Relaxed structures from a DFT study of the reaction Si2H6(g) → SiH3* + SiH3* (dissociative adsorption) at the two atoms of one dimer (bare Si and bare Si) on otherwise H-covered Si(001)-2×1, with one Ga atom in the nearest like top site that isn't bonded to the site

They can include metastable forms and reference structures, such as a clean host or a free molecule. Learned potentials proposed many of the starting structures, and made any amorphous part.

A slab (GaH51Si113), relaxed in r2SCAN+rVV10 with the first 64 atoms held:
165
Lattice="15.3748 0 0 0 15.3748 0 0 0 27.5" pbc="T T F"
H 1.922 0.789 6
H 5.766 0.789 6
H 9.609 0.789 6
H 13.453 0.789 6
H 1.922 3.055 6
H 5.766 3.055 6
H 9.609 3.055 6
H 13.453 3.055 6
H 1.922 4.633 6
H 5.766 4.633 6
H 9.609 4.633 6
H 13.453 4.633 6
H 1.922 6.899 6
H 5.766 6.899 6
H 9.609 6.899 6
H 13.453 6.899 6
H 1.922 8.476 6
H 5.766 8.476 6
H 9.609 8.476 6
H 13.453 8.476 6
H 1.922 10.742 6
H 5.766 10.742 6
H 9.609 10.742 6
H 13.453 10.742 6
H 1.922 12.32 6
H 5.766 12.32 6
H 9.609 12.32 6
H 13.453 12.32 6
H 1.922 14.586 6
H 5.766 14.586 6
H 9.609 14.586 6
H 13.453 14.586 6
Si 1.922 1.922 6.968
Si 5.766 1.922 6.968
Si 9.609 1.922 6.968
Si 13.453 1.922 6.968
Si 1.922 5.766 6.968
Si 5.766 5.766 6.968
Si 9.609 5.766 6.968
Si 13.453 5.766 6.968
Si 1.922 9.609 6.968
Si 5.766 9.609 6.968
Si 9.609 9.609 6.968
Si 13.453 9.609 6.968
Si 1.922 13.453 6.968
Si 5.766 13.453 6.968
Si 9.609 13.453 6.968
Si 13.453 13.453 6.968
Si 0 1.922 8.327
Si 3.844 1.922 8.327
Si 7.687 1.922 8.327
Si 11.531 1.922 8.327
Si 0 5.766 8.327
Si 3.844 5.766 8.327
Si 7.687 5.766 8.327
Si 11.531 5.766 8.327
Si 0 9.609 8.327
Si 3.844 9.609 8.327
Si 7.687 9.609 8.327
Si 11.531 9.609 8.327
Si 0 13.453 8.327
Si 3.844 13.453 8.327
Si 7.687 13.453 8.327
Si 11.531 13.453 8.327
Si 7.66 0.001 9.688
Si 11.562 0.001 9.686
Si 3.878 3.843 9.687
Si 7.654 3.842 9.686
Si 11.559 3.841 9.689
Si 15.338 3.845 9.686
Si 3.872 7.691 9.678
Si 7.666 7.686 9.688
Si 11.569 7.687 9.684
Si 15.344 7.689 9.68
Si 3.873 11.531 9.684
Si 7.649 11.532 9.68
Si 11.564 11.531 9.682
Si 15.336 11.53 9.686
Si 3.876 15.372 9.681
Si 15.346 15.373 9.679
Si 9.603 11.535 10.945
Si 1.923 0 10.957
Si 9.612 0.007 10.973
Si 1.921 3.846 10.958
Si 9.602 3.831 10.968
Si 1.922 7.69 10.957
Si 9.622 7.676 10.971
Si 1.918 11.533 10.957
Si 5.769 3.843 11.132
Si 13.449 3.849 11.132
Si 5.763 7.695 11.108
Si 13.461 7.692 11.121
Si 5.762 11.534 11.124
Si 13.447 11.524 11.132
Si 5.763 15.368 11.12
Si 13.46 15.369 11.115
Si 1.922 1.923 12.272
Si 9.606 1.923 12.312
Si 9.655 5.748 12.296
Si 1.923 5.769 12.274
Si 1.916 9.611 12.273
Si 9.646 9.615 12.27
Si 9.615 13.448 12.272
Si 1.922 13.454 12.274
Si 5.76 1.909 12.523
Si 13.463 1.91 12.513
Si 5.753 5.788 12.51
Si 13.448 5.781 12.526
Si 5.756 9.607 12.52
Si 13.432 9.604 12.537
Si 5.768 13.45 12.532
Si 13.455 13.452 12.52
Si 0.111 1.922 13.764
Si 3.733 1.92 13.764
Si 7.758 1.857 13.796
Si 11.457 1.923 13.775
Si 0.104 5.769 13.758
Si 3.734 5.776 13.772
Si 7.771 5.796 13.75
Si 11.451 5.836 13.81
Si 11.413 9.538 13.807
Si 0.097 9.612 13.76
Si 3.728 9.614 13.769
Si 7.793 9.661 13.754
Si 7.805 13.432 13.768
Si 11.43 13.444 13.763
Si 0.108 13.454 13.765
Si 3.735 13.454 13.768
Si 8.758 7.719 14.593
Ga 8.597 3.832 14.817
Si 0.716 0.001 14.985
Si 3.124 0.001 14.987
Si 0.716 3.848 14.98
Si 3.128 3.846 14.98
Si 11.016 3.866 15.019
Si 0.696 7.692 14.979
Si 3.098 7.697 14.984
Si 0.712 11.53 14.984
Si 3.12 11.535 14.988
Si 8.448 11.537 14.996
Si 10.854 11.509 14.979
Si 8.422 15.334 14.994
Si 10.831 15.369 14.984
Si 11.007 7.687 15.265
H 5.774 6.533 16.166
H 0.181 0.001 16.379
H 3.661 0.004 16.38
H 0.189 3.847 16.377
H 3.666 3.848 16.376
H 11.578 3.84 16.402
H 0.169 7.689 16.376
H 3.601 7.713 16.39
H 0.179 11.531 16.379
H 3.656 11.53 16.382
H 7.89 11.512 16.382
H 11.368 11.536 16.382
H 7.894 15.325 16.391
H 11.359 15.354 16.381
H 7.855 7.741 16.47
H 7.814 3.781 16.678
Si 6.862 6.804 17.132
Si 7.934 4.826 17.775
H 9.37 5.013 18.076
H 6.337 7.526 18.321
H 7.232 4.218 18.934

A slab (GaH51Si113), relaxed in r2SCAN+rVV10 with the first 64 atoms held:
165
Lattice="15.3748 0 0 0 15.3748 0 0 0 27.5" pbc="T T F"
H 1.922 0.789 6
H 5.766 0.789 6
H 9.609 0.789 6
H 13.453 0.789 6
H 1.922 3.055 6
H 5.766 3.055 6
H 9.609 3.055 6
H 13.453 3.055 6
H 1.922 4.633 6
H 5.766 4.633 6
H 9.609 4.633 6
H 13.453 4.633 6
H 1.922 6.899 6
H 5.766 6.899 6
H 9.609 6.899 6
H 13.453 6.899 6
H 1.922 8.476 6
H 5.766 8.476 6
H 9.609 8.476 6
H 13.453 8.476 6
H 1.922 10.742 6
H 5.766 10.742 6
H 9.609 10.742 6
H 13.453 10.742 6
H 1.922 12.32 6
H 5.766 12.32 6
H 9.609 12.32 6
H 13.453 12.32 6
H 1.922 14.586 6
H 5.766 14.586 6
H 9.609 14.586 6
H 13.453 14.586 6
Si 1.922 1.922 6.968
Si 5.766 1.922 6.968
Si 9.609 1.922 6.968
Si 13.453 1.922 6.968
Si 1.922 5.766 6.968
Si 5.766 5.766 6.968
Si 9.609 5.766 6.968
Si 13.453 5.766 6.968
Si 1.922 9.609 6.968
Si 5.766 9.609 6.968
Si 9.609 9.609 6.968
Si 13.453 9.609 6.968
Si 1.922 13.453 6.968
Si 5.766 13.453 6.968
Si 9.609 13.453 6.968
Si 13.453 13.453 6.968
Si 0 1.922 8.327
Si 3.844 1.922 8.327
Si 7.687 1.922 8.327
Si 11.531 1.922 8.327
Si 0 5.766 8.327
Si 3.844 5.766 8.327
Si 7.687 5.766 8.327
Si 11.531 5.766 8.327
Si 0 9.609 8.327
Si 3.844 9.609 8.327
Si 7.687 9.609 8.327
Si 11.531 9.609 8.327
Si 0 13.453 8.327
Si 3.844 13.453 8.327
Si 7.687 13.453 8.327
Si 11.531 13.453 8.327
Si 7.655 0.002 9.688
Si 11.556 0.002 9.687
Si 3.887 3.844 9.692
Si 7.656 3.843 9.689
Si 11.561 3.84 9.686
Si 15.345 3.843 9.684
Si 3.876 7.69 9.68
Si 7.652 7.687 9.688
Si 11.557 7.689 9.684
Si 15.345 7.689 9.681
Si 3.882 11.529 9.686
Si 7.652 11.531 9.681
Si 11.572 11.532 9.674
Si 15.346 11.53 9.682
Si 3.872 15.373 9.679
Si 15.341 15.373 9.682
Si 9.618 11.544 10.936
Si 9.606 0.016 10.974
Si 1.926 3.842 10.959
Si 9.61 3.834 10.967
Si 1.923 7.687 10.957
Si 9.607 7.687 10.97
Si 1.925 11.528 10.957
Si 1.919 15.372 10.956
Si 5.775 3.846 11.148
Si 13.453 3.84 11.121
Si 5.756 7.693 11.125
Si 13.452 7.693 11.112
Si 5.769 11.524 11.134
Si 13.456 11.532 11.119
Si 5.756 15.37 11.118
Si 13.451 15.369 11.117
Si 1.918 1.918 12.274
Si 9.589 1.929 12.318
Si 1.923 5.765 12.272
Si 9.577 5.76 12.292
Si 1.924 9.607 12.275
Si 9.58 9.629 12.264
Si 1.918 13.45 12.271
Si 9.607 13.453 12.266
Si 5.757 1.903 12.53
Si 13.45 1.912 12.517
Si 5.773 5.786 12.537
Si 13.465 5.777 12.508
Si 5.778 9.604 12.545
Si 13.46 9.609 12.517
Si 13.449 13.448 12.522
Si 5.761 13.452 12.524
Si 0.1 1.916 13.758
Si 3.727 1.911 13.773
Si 7.748 1.862 13.813
Si 11.439 1.923 13.779
Si 11.457 5.717 13.77
Si 0.108 5.768 13.761
Si 3.735 5.77 13.767
Si 7.776 5.886 13.806
Si 0.11 9.608 13.768
Si 3.736 9.605 13.771
Si 7.809 9.575 13.8
Si 11.429 9.654 13.756
Si 0.103 13.446 13.76
Si 3.729 13.448 13.765
Si 7.794 13.432 13.756
Si 11.419 13.448 13.761
Si 10.463 7.682 14.534
Ga 8.491 3.877 14.833
Si 0.702 3.84 14.975
Si 3.108 3.844 14.971
Si 10.919 3.828 15.049
Si 0.712 7.685 14.988
Si 3.119 7.685 14.992
Si 0.715 11.53 14.986
Si 3.123 11.527 14.987
Si 8.374 11.521 14.982
Si 10.778 11.545 14.997
Si 8.414 15.326 14.988
Si 0.698 15.369 14.979
Si 3.102 15.362 14.985
Si 10.82 15.368 14.985
Si 8.258 7.725 15.215
H 5.577 1.624 16.379
H 0.175 3.842 16.372
H 3.615 3.85 16.377
H 11.542 3.858 16.405
H 0.169 7.683 16.379
H 3.651 7.682 16.388
H 0.176 11.53 16.379
H 3.655 11.534 16.382
H 7.852 11.546 16.381
H 11.335 11.525 16.381
H 3.612 15.342 16.388
H 7.897 15.299 16.389
H 0.162 15.369 16.373
H 11.352 15.351 16.381
H 5.984 5.257 16.62
H 8.095 4.067 16.733
Si 6.768 4.316 17.451
Si 5.788 2.214 17.723
H 4.494 2.327 18.438
H 6.714 1.357 18.504
H 7.171 4.96 18.725

A slab (GaH51Si113), relaxed in r2SCAN+rVV10 with the first 64 atoms held:
165
Lattice="15.3748 0 0 0 15.3748 0 0 0 27.5" pbc="T T F"
H 1.922 0.789 6
H 5.766 0.789 6
H 9.609 0.789 6
H 13.453 0.789 6
H 1.922 3.055 6
H 5.766 3.055 6
H 9.609 3.055 6
H 13.453 3.055 6
H 1.922 4.633 6
H 5.766 4.633 6
H 9.609 4.633 6
H 13.453 4.633 6
H 1.922 6.899 6
H 5.766 6.899 6
H 9.609 6.899 6
H 13.453 6.899 6
H 1.922 8.476 6
H 5.766 8.476 6
H 9.609 8.476 6
H 13.453 8.476 6
H 1.922 10.742 6
H 5.766 10.742 6
H 9.609 10.742 6
H 13.453 10.742 6
H 1.922 12.32 6
H 5.766 12.32 6
H 9.609 12.32 6
H 13.453 12.32 6
H 1.922 14.586 6
H 5.766 14.586 6
H 9.609 14.586 6
H 13.453 14.586 6
Si 1.922 1.922 6.968
Si 5.766 1.922 6.968
Si 9.609 1.922 6.968
Si 13.453 1.922 6.968
Si 1.922 5.766 6.968
Si 5.766 5.766 6.968
Si 9.609 5.766 6.968
Si 13.453 5.766 6.968
Si 1.922 9.609 6.968
Si 5.766 9.609 6.968
Si 9.609 9.609 6.968
Si 13.453 9.609 6.968
Si 1.922 13.453 6.968
Si 5.766 13.453 6.968
Si 9.609 13.453 6.968
Si 13.453 13.453 6.968
Si 0 1.922 8.327
Si 3.844 1.922 8.327
Si 7.687 1.922 8.327
Si 11.531 1.922 8.327
Si 0 5.766 8.327
Si 3.844 5.766 8.327
Si 7.687 5.766 8.327
Si 11.531 5.766 8.327
Si 0 9.609 8.327
Si 3.844 9.609 8.327
Si 7.687 9.609 8.327
Si 11.531 9.609 8.327
Si 0 13.453 8.327
Si 3.844 13.453 8.327
Si 7.687 13.453 8.327
Si 11.531 13.453 8.327
Si 7.656 0.001 9.686
Si 11.56 0 9.685
Si 3.885 3.845 9.69
Si 7.658 3.845 9.689
Si 11.563 3.842 9.687
Si 15.344 3.844 9.684
Si 3.874 7.689 9.68
Si 7.652 7.686 9.689
Si 11.555 7.687 9.688
Si 15.343 7.688 9.683
Si 3.88 11.53 9.685
Si 7.653 11.531 9.681
Si 11.574 11.533 9.675
Si 15.347 11.531 9.683
Si 3.87 15.372 9.677
Si 15.341 15.373 9.683
Si 9.619 11.545 10.934
Si 1.919 -0.001 10.956
Si 9.61 0.011 10.967
Si 1.925 3.844 10.957
Si 9.612 3.836 10.968
Si 1.922 7.687 10.958
Si 9.604 7.681 10.976
Si 1.925 11.53 10.959
Si 13.454 3.839 11.126
Si 5.775 3.85 11.142
Si 5.755 7.692 11.124
Si 13.45 7.689 11.118
Si 5.767 11.526 11.13
Si 13.457 11.535 11.121
Si 5.754 15.367 11.11
Si 13.452 15.371 11.122
Si 1.918 1.921 12.271
Si 9.597 1.924 12.304
Si 1.923 5.766 12.274
Si 9.572 5.754 12.307
Si 1.924 9.608 12.275
Si 9.58 9.63 12.26
Si 1.921 13.452 12.274
Si 9.608 13.453 12.266
Si 5.753 1.903 12.511
Si 13.453 1.913 12.525
Si 5.771 5.786 12.538
Si 13.462 5.772 12.519
Si 5.773 9.607 12.538
Si 13.463 9.61 12.517
Si 5.762 13.452 12.52
Si 13.452 13.451 12.528
Si 0.107 1.919 13.765
Si 3.731 1.917 13.761
Si 7.749 1.855 13.775
Si 11.435 1.924 13.78
Si 11.453 5.709 13.788
Si 0.111 5.765 13.768
Si 3.735 5.77 13.768
Si 7.767 5.881 13.822
Si 0.111 9.61 13.769
Si 3.736 9.607 13.77
Si 7.803 9.584 13.786
Si 11.43 9.656 13.752
Si 7.793 13.436 13.755
Si 0.108 13.452 13.767
Si 3.734 13.452 13.766
Si 11.417 13.45 13.764
Si 10.464 7.686 14.529
Ga 8.461 3.852 14.836
Si 0.716 -0.001 14.986
Si 3.124 -0.001 14.985
Si 0.718 3.84 14.984
Si 3.128 3.842 14.979
Si 0.714 7.687 14.989
Si 3.122 7.687 14.991
Si 0.718 11.532 14.988
Si 3.126 11.53 14.987
Si 8.37 11.523 14.978
Si 10.774 11.545 14.996
Si 8.401 15.336 14.982
Si 10.809 15.37 14.987
Si 10.894 3.817 15.064
Si 8.255 7.743 15.201
H 0.179 -0.001 16.38
H 3.66 0.002 16.379
H 0.186 3.841 16.379
H 3.659 3.836 16.376
H 11.531 3.831 16.414
H 0.173 7.687 16.381
H 3.654 7.687 16.386
H 0.181 11.531 16.381
H 3.659 11.533 16.382
H 7.846 11.539 16.377
H 11.329 11.52 16.381
H 7.869 15.33 16.378
H 11.339 15.356 16.383
H 7.698 3.637 16.612
H 6.136 5.488 16.754
Si 7.127 4.716 17.537
H 10.043 6.015 17.519
Si 8.911 5.918 18.468
H 6.427 3.902 18.564
H 8.46 7.265 18.888
H 9.355 5.152 19.663

A slab (GaH45Si111), relaxed in r2SCAN+rVV10 with the first 64 atoms held:
157
Lattice="15.3748 0 0 0 15.3748 0 0 0 27.5" pbc="T T F"
H 1.922 0.789 6
H 5.766 0.789 6
H 9.609 0.789 6
H 13.453 0.789 6
H 1.922 3.055 6
H 5.766 3.055 6
H 9.609 3.055 6
H 13.453 3.055 6
H 1.922 4.633 6
H 5.766 4.633 6
H 9.609 4.633 6
H 13.453 4.633 6
H 1.922 6.899 6
H 5.766 6.899 6
H 9.609 6.899 6
H 13.453 6.899 6
H 1.922 8.476 6
H 5.766 8.476 6
H 9.609 8.476 6
H 13.453 8.476 6
H 1.922 10.742 6
H 5.766 10.742 6
H 9.609 10.742 6
H 13.453 10.742 6
H 1.922 12.32 6
H 5.766 12.32 6
H 9.609 12.32 6
H 13.453 12.32 6
H 1.922 14.586 6
H 5.766 14.586 6
H 9.609 14.586 6
H 13.453 14.586 6
Si 1.922 1.922 6.968
Si 5.766 1.922 6.968
Si 9.609 1.922 6.968
Si 13.453 1.922 6.968
Si 1.922 5.766 6.968
Si 5.766 5.766 6.968
Si 9.609 5.766 6.968
Si 13.453 5.766 6.968
Si 1.922 9.609 6.968
Si 5.766 9.609 6.968
Si 9.609 9.609 6.968
Si 13.453 9.609 6.968
Si 1.922 13.453 6.968
Si 5.766 13.453 6.968
Si 9.609 13.453 6.968
Si 13.453 13.453 6.968
Si 0 1.922 8.327
Si 3.844 1.922 8.327
Si 7.687 1.922 8.327
Si 11.531 1.922 8.327
Si 0 5.766 8.327
Si 3.844 5.766 8.327
Si 7.687 5.766 8.327
Si 11.531 5.766 8.327
Si 0 9.609 8.327
Si 3.844 9.609 8.327
Si 7.687 9.609 8.327
Si 11.531 9.609 8.327
Si 0 13.453 8.327
Si 3.844 13.453 8.327
Si 7.687 13.453 8.327
Si 11.531 13.453 8.327
Si 7.656 0.001 9.686
Si 11.561 0.001 9.686
Si 3.886 3.846 9.691
Si 7.657 3.844 9.689
Si 11.563 3.842 9.687
Si 15.344 3.844 9.683
Si 3.873 7.69 9.68
Si 7.651 7.686 9.69
Si 11.551 7.685 9.691
Si 15.343 7.689 9.681
Si 3.882 11.529 9.686
Si 7.653 11.531 9.68
Si 11.575 11.533 9.674
Si 15.348 11.531 9.683
Si 3.869 15.371 9.676
Si 15.342 15.373 9.681
Si 9.62 11.544 10.932
Si 9.609 0.01 10.969
Si 1.925 3.844 10.957
Si 9.611 3.835 10.968
Si 1.92 7.689 10.957
Si 9.6 7.678 10.983
Si 1.926 11.53 10.958
Si 1.92 15.373 10.956
Si 13.455 3.84 11.125
Si 5.776 3.851 11.143
Si 5.754 7.696 11.123
Si 13.451 7.691 11.116
Si 5.769 11.525 11.132
Si 13.458 11.534 11.12
Si 5.753 15.366 11.109
Si 13.454 15.37 11.12
Si 1.919 1.921 12.27
Si 9.602 1.926 12.309
Si 9.569 5.747 12.319
Si 1.92 5.767 12.271
Si 1.925 9.609 12.275
Si 9.582 9.631 12.262
Si 1.923 13.452 12.273
Si 9.61 13.45 12.265
Si 5.75 1.901 12.51
Si 13.459 1.911 12.522
Si 5.763 5.791 12.536
Si 13.466 5.775 12.514
Si 5.776 9.606 12.543
Si 13.463 9.61 12.518
Si 5.762 13.452 12.521
Si 13.455 13.45 12.526
Si 7.741 1.84 13.78
Si 0.11 1.919 13.764
Si 3.73 1.918 13.761
Si 11.447 1.921 13.781
Si 11.462 5.713 13.786
Si 0.112 5.766 13.767
Si 3.729 5.772 13.765
Si 7.744 5.902 13.839
Si 0.112 9.611 13.769
Si 3.736 9.607 13.77
Si 7.811 9.584 13.792
Si 11.431 9.657 13.754
Si 7.796 13.434 13.754
Si 11.421 13.449 13.762
Si 0.11 13.452 13.767
Si 3.735 13.452 13.767
Si 10.467 7.686 14.534
Ga 8.508 3.86 14.736
Si 0.717 -0.001 14.987
Si 3.124 -0.001 14.985
Si 0.719 3.842 14.982
Si 3.129 3.844 14.979
Si 0.713 7.688 14.989
Si 3.12 7.689 14.991
Si 0.719 11.532 14.988
Si 3.127 11.53 14.988
Si 8.375 11.525 14.982
Si 10.779 11.547 14.998
Si 8.412 15.328 14.986
Si 10.818 15.368 14.986
Si 10.924 3.82 15.059
Si 8.266 7.749 15.217
H 0.179 -0.001 16.379
H 3.661 0.002 16.379
H 0.186 3.842 16.377
H 3.661 3.842 16.374
H 11.512 3.84 16.429
H 0.169 7.688 16.379
H 3.653 7.686 16.386
H 0.18 11.531 16.381
H 3.659 11.534 16.382
H 7.85 11.546 16.38
H 11.335 11.526 16.383
H 7.878 15.32 16.38
H 11.349 15.352 16.382
